Relaxed structures from a DFT study of the Ga vacancy at the threading screw (c-type) dislocation in GaN (P63mc)

They can include metastable forms and reference structures, such as a clean host or a free molecule. Learned potentials proposed many of the starting structures, and made any amorphous part.

The defect in the dipole's cell (Ga335N336, charge -1), relaxed in r2SCAN:
671
Lattice="17.5781 -19.2567 2.5678 20.6375 19.2567 -2.5087 0 0 10.3674" pbc="T T T"
N 15.382 13.293 -1.37
N 16.97 10.53 -1.329
N 23.315 10.556 -1.304
N 24.888 13.331 -1.289
N 20.14 10.549 -1.238
N 18.538 13.315 -1.172
N 21.713 13.324 -1.151
N 23.276 16.097 -0.981
Ga 13.757 8.696 -0.91
Ga 26.528 8.724 -0.898
N 20.096 16.088 -0.928
Ga 15.349 11.452 -0.786
Ga 15.358 5.946 -0.659
Ga 24.963 5.951 -0.699
Ga 16.951 8.7 -0.68
Ga 23.344 8.714 -0.674
Ga 24.923 11.476 -0.734
Ga 20.147 8.711 -0.599
Ga 18.535 11.461 -0.609
Ga 21.731 11.467 -0.593
Ga 16.923 14.214 -0.55
Ga 18.562 5.956 -0.516
Ga 21.763 5.962 -0.527
Ga 23.31 14.224 -0.503
Ga 23.394 3.211 -0.378
Ga 20.114 14.216 -0.446
Ga 16.978 3.208 -0.335
Ga 20.185 3.212 -0.296
N 4.235 3.236 -0.241
Ga 18.492 16.962 -0.216
Ga 21.682 16.967 -0.211
Ga 12.204 0.463 0.018
Ga 15.405 0.467 -0.014
Ga 18.61 0.467 -0.01
Ga 21.827 0.472 -0.017
N 32.793 3.235 0.021
N 7.488 3.225 0.065
N 9.26 0.387 0.237
Ga 2.613 2.286 0.243
Ga 23.434 -2.262 0.355
Ga 5.817 2.285 0.36
Ga 34.418 2.263 0.409
N 28.311 -3.197 0.522
Ga 13.834 -2.279 0.478
N 9.052 5.944 0.507
N 31.233 5.988 0.47
Ga 26.655 -2.228 0.578
N 29.588 3.268 0.622
Ga 31.227 2.264 0.678
N 10.623 8.698 0.702
N 29.656 8.743 0.728
Ga 25.007 -5.005 0.775
N 8.946 -3.139 0.777
N 10.74 3.21 0.81
N 7.426 -5.919 0.919
Ga 12.246 -5.017 0.906
Ga 10.634 -2.239 0.937
Ga 9.048 2.385 0.875
Ga 7.391 5.03 0.878
Ga 32.861 5.023 0.855
N 28.069 5.981 0.91
N 12.227 5.94 0.975
N 13.799 8.692 1.046
Ga 10.65 -7.764 1.138
Ga 26.575 -7.782 1.085
N 26.487 8.738 1.057
Ga 28.168 -5.007 1.204
N 31.408 -3.187 1.171
Ga 8.988 7.776 1.154
N 15.393 11.439 1.169
N 24.896 11.5 1.222
N 5.803 -3.159 1.32
N 26.548 3.142 1.291
Ga 29.712 5.039 1.31
N 15.383 5.916 1.298
N 24.929 5.94 1.256
N 16.973 8.685 1.276
N 23.325 8.715 1.28
N 18.553 11.466 1.346
Ga 9.06 -4.979 1.361
N 13.811 3.135 1.436
Ga 10.586 5.022 1.393
N 18.569 5.928 1.44
N 21.752 5.939 1.428
N 20.148 8.704 1.355
N 21.726 11.48 1.361
N 16.967 14.231 1.406
Ga 7.475 -7.767 1.494
Ga 29.746 -7.793 1.458
Ga 29.787 -2.226 1.548
N 28.447 0.288 1.487
Ga 12.168 7.784 1.542
Ga 28.115 7.807 1.533
N 20.128 14.24 1.509
N 23.299 14.256 1.453
N 34.505 -3.167 1.552
N 16.991 3.161 1.623
N 23.372 3.167 1.579
Ga 31.332 -5.036 1.705
N 7.156 -0.365 1.669
Ga 28.184 2.21 1.726
N 20.182 3.171 1.66
Ga 13.758 10.535 1.658
Ga 26.52 10.568 1.711
N 18.524 16.998 1.74
N 21.694 17.004 1.745
Ga 5.868 -5.028 1.786
N 4.148 -0.387 1.815
Ga 26.56 5.022 1.777
Ga 15.354 7.78 1.842
Ga 24.943 7.795 1.832
Ga 7.387 -2.249 1.892
N 0.997 -0.405 1.869
N 32.848 -0.376 1.912
N 36.031 -0.405 1.945
N 15.428 0.394 1.942
N 18.614 0.414 1.946
N 21.815 0.415 1.939
N 25.043 0.386 1.881
Ga 13.761 5.026 1.867
Ga 16.951 10.527 1.902
Ga 23.334 10.555 1.924
Ga 15.36 13.259 1.864
Ga 24.919 13.321 1.938
N 12.258 0.291 1.974
Ga 18.554 7.787 1.995
Ga 21.75 7.797 1.992
Ga 20.139 10.546 1.992
N 29.628 -0.339 2.091
Ga 12.238 2.22 2.053
Ga 16.965 5.038 2.091
Ga 20.166 5.044 2.148
Ga 23.365 5.043 2.057
Ga 18.529 13.293 2.058
Ga 21.722 13.304 2.077
Ga 4.233 -2.277 2.195
N 20.225 -2.329 2.245
Ga 32.886 -2.293 2.191
Ga 24.989 2.287 2.222
N 2.606 2.351 2.2
Ga 23.303 16.061 2.246
N 15.371 -16.034 2.325
N 18.589 -16.028 2.264
N 17.029 -2.335 2.27
N 23.434 -2.334 2.313
Ga 8.801 0.346 2.314
Ga 15.396 2.288 2.311
N 5.796 2.38 2.311
Ga 20.103 16.047 2.3
N 13.844 -2.358 2.43
Ga 18.589 2.297 2.382
Ga 21.787 2.299 2.365
N 34.42 2.338 2.372
N 16.991 -13.292 2.51
N 20.204 -13.288 2.517
N 18.621 -5.07 2.478
N 21.821 -5.066 2.523
N 18.606 -10.55 2.609
N 17.013 -7.81 2.628
N 20.215 -7.808 2.614
N 15.424 -5.075 2.581
N 26.674 -2.36 2.566
Ga 2.578 0.461 2.6
Ga 5.704 0.474 2.591
N 13.784 -13.284 2.658
N 23.42 -13.294 2.697
N 15.402 -10.549 2.685
N 21.814 -10.549 2.687
N 25.021 -5.057 2.73
Ga 13.856 -0.456 2.749
Ga 17.026 -0.451 2.689
Ga 26.628 -0.45 2.686
Ga 20.216 -0.447 2.68
Ga 23.419 -0.442 2.683
Ga 34.44 0.435 2.724
Ga 31.343 0.529 2.726
Ga 37.62 0.451 2.685
N 31.211 2.413 2.664
Ga 16.986 -16.977 2.818
N 13.815 -7.808 2.794
N 23.417 -7.804 2.754
N 8.961 2.272 2.832
N 7.42 5.059 2.832
N 32.84 5.076 2.813
N 25.016 -10.556 2.92
N 12.202 -10.525 2.908
N 12.234 -5.084 2.858
N 10.68 -2.417 2.897
N 26.605 -7.807 3.042
Ga 18.631 -3.199 2.967
Ga 21.824 -3.189 2.996
Ga 4.19 3.21 2.984
Ga 15.402 -14.231 3.134
Ga 18.595 -14.225 3.068
N 10.61 -7.762 3.096
Ga 15.453 -3.205 3.062
Ga 10.719 -0.53 3.106
N 9.033 7.764 3.113
Ga 21.786 -14.223 3.154
Ga 17.011 -11.473 3.24
Ga 20.199 -11.467 3.243
Ga 17.034 -5.958 3.199
Ga 20.218 -5.95 3.175
N 28.208 -5.081 3.16
Ga 25.027 -3.168 3.163
Ga 15.431 -8.718 3.341
Ga 18.616 -8.712 3.255
Ga 21.801 -8.707 3.322
Ga 23.403 -5.941 3.303
N 9.007 -4.985 3.323
Ga 7.372 3.178 3.277
Ga 32.85 3.195 3.25
N 29.635 5.029 3.27
Ga 13.824 -11.469 3.388
Ga 23.384 -11.47 3.406
N 29.79 -7.807 3.416
Ga 13.857 -5.968 3.381
Ga 12.305 -3.234 3.362
N 10.63 4.971 3.356
Ga 24.979 -8.714 3.541
N 7.43 -7.747 3.452
N 29.94 -2.515 3.497
N 12.208 7.751 3.5
N 28.07 7.797 3.491
Ga 12.24 -8.697 3.568
Ga 26.565 -5.956 3.613
N 13.79 10.53 3.614
Ga 10.651 -11.457 3.677
Ga 10.654 -5.927 3.724
N 31.415 -5.091 3.66
N 5.837 -4.976 3.745
Ga 28.206 -3.25 3.721
N 27.982 2.187 3.713
N 26.478 5.019 3.736
Ga 8.98 5.925 3.731
Ga 31.285 5.946 3.697
N 26.485 10.568 3.667
Ga 29.645 3.178 3.846
N 13.803 4.986 3.825
N 15.381 7.764 3.798
N 24.904 7.794 3.789
N 15.36 13.316 3.816
Ga 9.062 -8.688 3.897
Ga 28.154 -8.716 3.878
N 7.42 -2.169 3.851
N 18.558 7.78 3.949
N 21.731 7.792 3.946
Ga 10.576 8.701 3.929
N 16.961 10.54 3.856
N 20.134 10.555 3.946
N 23.311 10.561 3.88
N 24.886 13.333 3.895
Ga 9.074 -3.16 3.981
N 12.246 2.179 3.998
Ga 10.569 3.139 4.003
N 16.977 5.011 4.046
N 23.319 5.031 4.012
Ga 29.701 8.722 3.955
N 18.526 13.324 4.014
N 21.707 13.329 4.033
Ga 29.751 -5.972 4.055
Ga 7.472 -5.925 4.145
N 32.961 -2.259 4.144
N 20.152 5.025 4.102
Ga 28.114 5.963 4.137
N 4.24 -2.231 4.151
Ga 29.714 -0.753 4.155
N 24.888 2.264 4.178
Ga 12.16 5.932 4.201
N 23.271 16.099 4.204
N 15.393 2.248 4.265
N 18.572 2.264 4.337
N 21.743 2.27 4.32
Ga 13.754 8.703 4.273
Ga 26.524 8.726 4.286
N 20.084 16.094 4.257
Ga 15.339 11.467 4.399
Ga 31.369 -3.308 4.455
Ga 5.883 -3.172 4.544
N 5.835 0.533 4.525
Ga 26.536 3.217 4.506
Ga 15.354 5.95 4.524
Ga 24.942 5.97 4.483
Ga 16.945 8.707 4.504
Ga 23.337 8.721 4.509
Ga 24.921 11.478 4.451
N 16.987 -0.488 4.645
N 20.17 -0.484 4.635
N 23.32 -0.488 4.636
N 26.392 -0.5 4.639
N 2.621 0.499 4.554
N 37.638 0.489 4.642
Ga 20.141 8.718 4.584
Ga 18.529 11.468 4.576
Ga 21.727 11.472 4.591
Ga 16.908 14.228 4.637
N 13.782 -0.504 4.706
N 31.26 0.411 4.696
N 34.445 0.474 4.685
Ga 13.752 3.2 4.657
Ga 18.554 5.962 4.668
Ga 21.749 5.972 4.656
Ga 20.107 14.221 4.739
Ga 23.307 14.226 4.682
N 16.987 -16.918 4.776
Ga 34.493 -3.218 4.78
Ga 16.968 3.212 4.848
Ga 23.35 3.232 4.804
N 18.606 -3.226 4.923
Ga 7.496 -0.401 4.907
Ga 27.994 0.486 4.89
N 4.237 3.237 4.942
Ga 20.164 3.22 4.887
N 18.596 -14.177 5.023
N 15.398 -3.228 5.019
N 21.809 -3.226 4.952
Ga 4.238 -0.447 5.048
Ga 18.471 16.967 4.973
Ga 21.674 16.969 4.974
N 15.395 -14.183 5.09
N 21.796 -14.168 5.108
N 20.216 -5.965 5.13
N 25.012 -3.227 5.12
Ga 1.026 -0.459 5.098
N 10.463 -0.402 5.089
Ga 24.889 0.502 5.127
N 17.003 -11.444 5.195
N 20.206 -11.44 5.197
N 18.611 -8.704 5.209
N 17.009 -5.965 5.154
Ga 32.834 -0.5 5.162
Ga 36.043 -0.473 5.182
Ga 12.2 0.464 5.203
Ga 15.395 0.468 5.17
Ga 18.584 0.469 5.174
Ga 21.756 0.476 5.169
N 7.489 3.227 5.249
N 32.787 3.198 5.21
N 13.801 -11.442 5.344
N 15.405 -8.703 5.296
N 21.817 -8.707 5.277
N 13.798 -5.957 5.338
N 23.423 -5.967 5.26
N 12.169 -3.2 5.327
N 23.411 -11.452 5.361
N 9.259 0.387 5.421
Ga 2.617 2.287 5.427
Ga 15.392 -16.064 5.548
Ga 18.583 -16.053 5.491
N 12.199 -8.695 5.525
N 25.019 -8.721 5.498
Ga 17.017 -2.282 5.499
Ga 20.206 -2.279 5.473
Ga 23.391 -2.268 5.54
Ga 5.818 2.286 5.545
N 10.607 -11.456 5.634
N 26.623 -5.96 5.571
Ga 34.435 2.255 5.593
Ga 17.001 -13.306 5.739
Ga 20.186 -13.298 5.746
N 10.589 -5.927 5.685
Ga 18.617 -5.034 5.708
N 28.241 -3.166 5.672
Ga 13.83 -2.28 5.662
N 9.052 5.946 5.691
N 31.234 5.972 5.652
Ga 18.604 -10.546 5.838
N 28.2 -8.729 5.835
Ga 20.207 -7.788 5.844
Ga 15.431 -5.035 5.811
Ga 21.805 -5.029 5.752
Ga 26.559 -2.249 5.774
N 29.589 3.198 5.803
Ga 13.821 -13.304 5.887
Ga 23.373 -13.304 5.923
Ga 15.42 -10.547 5.915
Ga 21.793 -10.544 5.915
N 9.018 -8.692 5.854
Ga 17.02 -7.79 5.859
Ga 31.249 2.177 5.883
N 10.622 8.703 5.886
N 29.658 8.737 5.912
Ga 13.834 -7.787 6.024
Ga 23.395 -7.786 5.983
N 29.784 -5.949 6.01
Ga 24.985 -5.016 5.96
N 8.944 -3.139 5.961
N 10.739 3.211 5.994
Ga 32.86 5.001 6.039
Ga 24.98 -10.554 6.148
Ga 12.236 -10.542 6.135
N 7.424 -5.919 6.103
Ga 12.244 -5.018 6.09
Ga 10.632 -2.24 6.121
Ga 9.048 2.385 6.06
Ga 7.391 5.031 6.062
N 28.07 5.968 6.091
N 12.226 5.942 6.158
N 13.797 8.699 6.23
N 26.489 8.735 6.242
Ga 10.649 -7.765 6.322
Ga 26.572 -7.778 6.27
Ga 8.988 7.779 6.338
Ga 28.15 -4.974 6.388
N 31.326 -3.129 6.379
N 24.914 5.958 6.441
N 15.388 11.453 6.352
N 24.896 11.5 6.406
Ga 9.058 -4.98 6.546
N 5.801 -3.158 6.504
N 26.495 3.189 6.472
Ga 29.719 5.015 6.469
N 15.381 5.92 6.482
N 16.969 8.691 6.459
N 20.144 8.709 6.539
N 23.32 8.722 6.464
N 18.549 11.475 6.53
N 21.723 11.484 6.545
Ga 29.739 -7.78 6.643
N 13.809 3.136 6.62
Ga 10.586 5.023 6.577
N 18.564 5.932 6.624
N 21.744 5.947 6.612
N 16.956 14.251 6.591
N 23.297 14.257 6.637
Ga 7.474 -7.767 6.678
N 34.473 -3.149 6.739
Ga 12.168 7.788 6.725
Ga 28.119 7.8 6.716
N 20.123 14.246 6.693
N 28.078 0.429 6.838
N 16.986 3.164 6.806
N 20.171 3.176 6.845
N 23.348 3.183 6.763
Ga 13.756 10.543 6.84
Ga 31.302 -5.002 6.901
Ga 29.687 -2.116 6.877
N 7.154 -0.366 6.853
Ga 26.521 10.567 6.894
N 18.508 17.006 6.925
N 21.687 17.006 6.929
Ga 5.867 -5.027 6.97
N 4.144 -0.387 7
Ga 28.135 2.339 6.979
Ga 26.541 5.052 6.97
Ga 15.352 7.784 7.026
Ga 24.938 7.806 7.019
Ga 15.348 13.279 7.043
Ga 7.385 -2.249 7.077
N 0.986 -0.403 7.056
N 35.998 -0.399 7.141
N 32.727 -0.34 7.142
N 15.423 0.394 7.127
N 18.602 0.416 7.132
N 21.784 0.42 7.128
N 24.952 0.417 7.086
Ga 13.76 5.028 7.051
Ga 16.946 10.535 7.084
Ga 23.331 10.56 7.109
Ga 24.918 13.322 7.122
N 12.255 0.291 7.159
Ga 12.237 2.221 7.238
Ga 23.355 5.054 7.244
Ga 18.551 7.791 7.179
Ga 21.746 7.802 7.177
Ga 20.135 10.552 7.175
Ga 18.52 13.304 7.24
Ga 16.962 5.041 7.275
Ga 20.162 5.048 7.333
Ga 21.718 13.308 7.26
N 18.594 -16.026 7.447
Ga 4.229 -2.277 7.379
N 20.214 -2.328 7.43
Ga 32.839 -2.261 7.387
Ga 24.961 2.311 7.417
N 2.605 2.351 7.383
Ga 23.298 16.063 7.429
N 15.378 -16.034 7.505
N 17.023 -2.336 7.455
N 23.409 -2.327 7.499
N 29.215 -0.222 7.502
Ga 8.799 0.345 7.498
Ga 15.394 2.288 7.495
N 34.426 2.34 7.549
N 5.796 2.38 7.495
Ga 20.091 16.055 7.482
N 13.841 -2.358 7.615
Ga 18.583 2.298 7.567
Ga 21.776 2.304 7.551
N 16.992 -13.292 7.694
N 20.205 -13.287 7.701
N 18.617 -5.071 7.662
N 21.815 -5.066 7.708
N 26.615 -2.325 7.735
N 13.781 -13.295 7.844
N 18.605 -10.55 7.792
N 17.011 -7.812 7.813
N 20.214 -7.809 7.798
N 15.422 -5.077 7.765
Ga 2.571 0.461 7.785
Ga 5.701 0.474 7.775
N 23.421 -13.293 7.881
N 15.399 -10.553 7.87
N 21.814 -10.549 7.871
N 23.415 -7.803 7.938
N 25.01 -5.052 7.917
Ga 13.853 -0.456 7.933
Ga 17.02 -0.451 7.875
Ga 20.202 -0.446 7.868
Ga 23.388 -0.435 7.882
Ga 26.563 -0.414 7.874
Ga 34.364 0.439 7.913
Ga 37.599 0.452 7.872
N 31.222 2.357 7.854
Ga 16.994 -16.977 8.002
N 13.814 -7.811 7.977
N 12.233 -5.086 8.043
N 8.962 2.271 8.016
N 7.42 5.058 8.016
N 32.84 5.065 7.993
N 25.017 -10.554 8.104
N 12.2 -10.532 8.091
N 10.678 -2.418 8.082
Ga 31.047 0.447 8.093
N 26.605 -7.797 8.226
Ga 15.45 -3.206 8.246
Ga 18.626 -3.2 8.152
Ga 21.814 -3.19 8.18
Ga 4.19 3.21 8.168
Ga 15.405 -14.234 8.319
Ga 18.597 -14.224 8.252
Ga 21.787 -14.222 8.338
N 10.609 -7.765 8.28
N 28.196 -5.044 8.347
Ga 25.015 -3.162 8.347
Ga 10.717 -0.531 8.29
N 9.034 7.763 8.296
Ga 17.011 -11.474 8.424
Ga 20.199 -11.467 8.427
Ga 18.615 -8.713 8.439
Ga 17.032 -5.959 8.383
Ga 20.215 -5.951 8.359
Ga 32.849 3.171 8.422
N 29.657 5.058 8.427
Ga 15.43 -8.72 8.525
Ga 21.801 -8.707 8.506
Ga 23.399 -5.94 8.488
N 9.006 -4.986 8.507
Ga 12.304 -3.235 8.546
Ga 7.372 3.178 8.46
N 10.631 4.97 8.539
Ga 13.822 -11.475 8.573
Ga 23.384 -11.468 8.59
N 29.786 -7.793 8.599
N 7.431 -7.749 8.636
Ga 13.855 -5.97 8.565
Ga 24.98 -8.71 8.724
N 29.891 -2.359 8.745
N 12.21 7.748 8.684
N 28.075 7.797 8.672
Ga 12.239 -8.701 8.751
Ga 26.567 -5.941 8.792
N 31.404 -5.06 8.844
N 13.797 10.521 8.797
Ga 10.651 -11.465 8.859
Ga 10.653 -5.929 8.908
N 5.836 -4.976 8.929
Ga 28.25 -3.192 8.917
N 28.127 2.201 8.922
N 26.509 4.996 8.928
Ga 8.981 5.923 8.914
Ga 31.299 5.959 8.878
N 26.487 10.565 8.85
N 7.419 -2.17 9.035
Ga 29.724 3.234 9.027
N 13.806 4.984 9.009
N 15.386 7.759 8.982
N 24.912 7.782 8.975
Ga 9.062 -8.692 9.08
Ga 28.154 -8.71 9.06
N 18.563 7.774 9.133
N 21.737 7.785 9.131
Ga 10.577 8.697 9.112
Ga 29.705 8.724 9.139
Ga 29.744 -5.951 9.231
Ga 9.073 -3.161 9.165
N 12.25 2.179 9.183
Ga 10.571 3.138 9.187
N 16.983 5.008 9.23
N 23.337 5.019 9.198
Ga 7.472 -5.926 9.329
N 4.237 -2.231 9.335
N 32.935 -2.213 9.334
N 20.162 5.018 9.287
Ga 28.129 5.964 9.322
N 15.4 2.247 9.45
N 24.956 2.258 9.367
Ga 12.162 5.93 9.385
N 18.588 2.262 9.522
N 21.776 2.266 9.506
Ga 31.31 -3.233 9.59
Ga 5.881 -3.172 9.727
N 2.612 0.499 9.739
N 5.831 0.532 9.709
Ga 26.623 3.173 9.7
N 17.005 -0.486 9.831
N 20.214 -0.478 9.825
N 23.44 -0.472 9.838
N 26.728 -0.442 9.819
Ga 28.607 0.332 9.781
N 37.612 0.489 9.827
Ga 13.758 3.198 9.842
N 13.789 -0.503 9.89
N 34.369 0.487 9.868
N 16.987 -16.918 9.959
Ga 34.464 -3.193 9.962
N 31.004 0.515 10.037
N 18.62 -3.221 10.108
N 21.838 -3.215 10.138
Ga 7.495 -0.401 10.091
N 18.597 -14.177 10.207
N 15.405 -3.225 10.203
Ga 4.232 -0.447 10.231
N 15.397 -14.185 10.275
N 21.796 -14.168 10.292
N 17.014 -5.963 10.338
N 20.225 -5.96 10.314
N 25.075 -3.2 10.314
Ga 1.01 -0.457 10.279
N 10.465 -0.401 10.272
Ga 32.685 -0.448 10.316
Ga 25.093 0.476 10.283
N 17.004 -11.443 10.378
N 20.208 -11.439 10.381
N 18.614 -8.702 10.393
N 23.438 -5.957 10.446
Ga 35.993 -0.46 10.351
N 23.411 -11.451 10.545
N 13.802 -11.444 10.528
N 15.407 -8.703 10.479
N 21.821 -8.702 10.461
N 13.801 -5.955 10.522
N 12.172 -3.198 10.51
Ga 15.391 -16.068 10.733
Ga 18.582 -16.054 10.675
N 12.202 -8.691 10.708
N 25.021 -8.72 10.681
Ga 17.026 -2.281 10.683
Ga 20.226 -2.277 10.657
N 10.614 -11.447 10.815
N 26.636 -5.963 10.753
Ga 17.001 -13.306 10.923
Ga 20.187 -13.297 10.929
N 10.591 -5.926 10.868
Ga 18.623 -5.031 10.891
Ga 21.817 -5.023 10.936
Ga 18.606 -10.544 11.022
N 9.02 -8.691 11.037
N 28.203 -8.734 11.019
Ga 17.022 -7.789 11.042
Ga 20.211 -7.784 11.028
Ga 15.434 -5.033 10.994
Ga 13.82 -13.309 11.068
Ga 23.373 -13.303 11.106
Ga 15.421 -10.548 11.098
Ga 21.794 -10.541 11.099
Ga 13.836 -7.785 11.207
Ga 23.4 -7.78 11.166
N 29.803 -5.968 11.191
Ga 24.981 -10.554 11.331
Ga 12.241 -10.537 11.319
